Relaxed structures: ScBSe3

In strained ScBSe3, one B atom in 5 was replaced by Si, Co or Ge. All runs used one cell of 25 atoms, in which the atoms and the lattice normal to the strained plane relaxed.

ScBSe3 (I-4m2), under -1.5% of biaxial strain in the (001) plane (on the ordered crystal's own axes), relaxed in PBE (VASP):
{"group": "I-4m2", "cell": {"a": 3.57, "c": 15.877}, "sites": [["B", "2b", 0, 0, 0.5], ["Sc", "2c", 0, 0.5, 0.25], ["Se", "2d", 0, 0.5, 0.75], ["Se", "4f", 0, 0.5, 0.0753]]}

Si substituting for B in ScBSe3 (I-4m2), under -1.5% of biaxial strain in the (001) plane (on the ordered crystal's own axes), 1 in 5, relaxed in PBE (VASP):
{"group": "I-4", "cell": {"a": 7.983, "c": 16.258}, "sites": [["B", "8g", 0.092, 0.3009, 0.4993], ["Sc", "2c", 0, 0.5, 0.25], ["Sc", "8g", 0.0996, 0.8013, 0.7372], ["Se", "2d", 0, 0.5, 0.75], ["Se", "4f", 0, 0.5, 0.075], ["Se", "8g", 0.0979, 0.8015, 0.23], ["Se", "8g", 0.1042, 0.8024, 0.5727], ["Se", "8g", 0.1104, 0.7794, 0.9194], ["Si", "2a", 0, 0, 0]]}

Co substituting for B in ScBSe3 (I-4m2), under -1.5% of biaxial strain in the (001) plane (on the ordered crystal's own axes), 1 in 5, spin-polarized, relaxed in PBE (VASP):
{"group": "I-4", "cell": {"a": 7.983, "c": 16.044}, "sites": [["B", "8g", 0.087, 0.2955, 0.5022], ["Co", "2a", 0, 0, 0], ["Sc", "2c", 0, 0.5, 0.25], ["Sc", "8g", 0.1016, 0.7995, 0.7479], ["Se", "2d", 0, 0.5, 0.75], ["Se", "4f", 0, 0.5, 0.0729], ["Se", "8g", 0.0981, 0.8008, 0.229], ["Se", "8g", 0.1069, 0.806, 0.5749], ["Se", "8g", 0.1186, 0.7788, 0.9222]]}

Ge substituting for B in ScBSe3 (I-4m2), under -1.5% of biaxial strain in the (001) plane (on the ordered crystal's own axes), 1 in 5, relaxed in PBE (VASP):
{"group": "I-4", "cell": {"a": 7.983, "c": 16.259}, "sites": [["B", "8g", 0.086, 0.3002, 0.5008], ["Ge", "2a", 0, 0, 0], ["Sc", "2c", 0, 0.5, 0.25], ["Sc", "8g", 0.0999, 0.8011, 0.7374], ["Se", "2d", 0, 0.5, 0.75], ["Se", "4f", 0, 0.5, 0.074], ["Se", "8g", 0.0969, 0.8019, 0.2281], ["Se", "8g", 0.1091, 0.8046, 0.5727], ["Se", "8g", 0.1167, 0.7673, 0.9161]]}
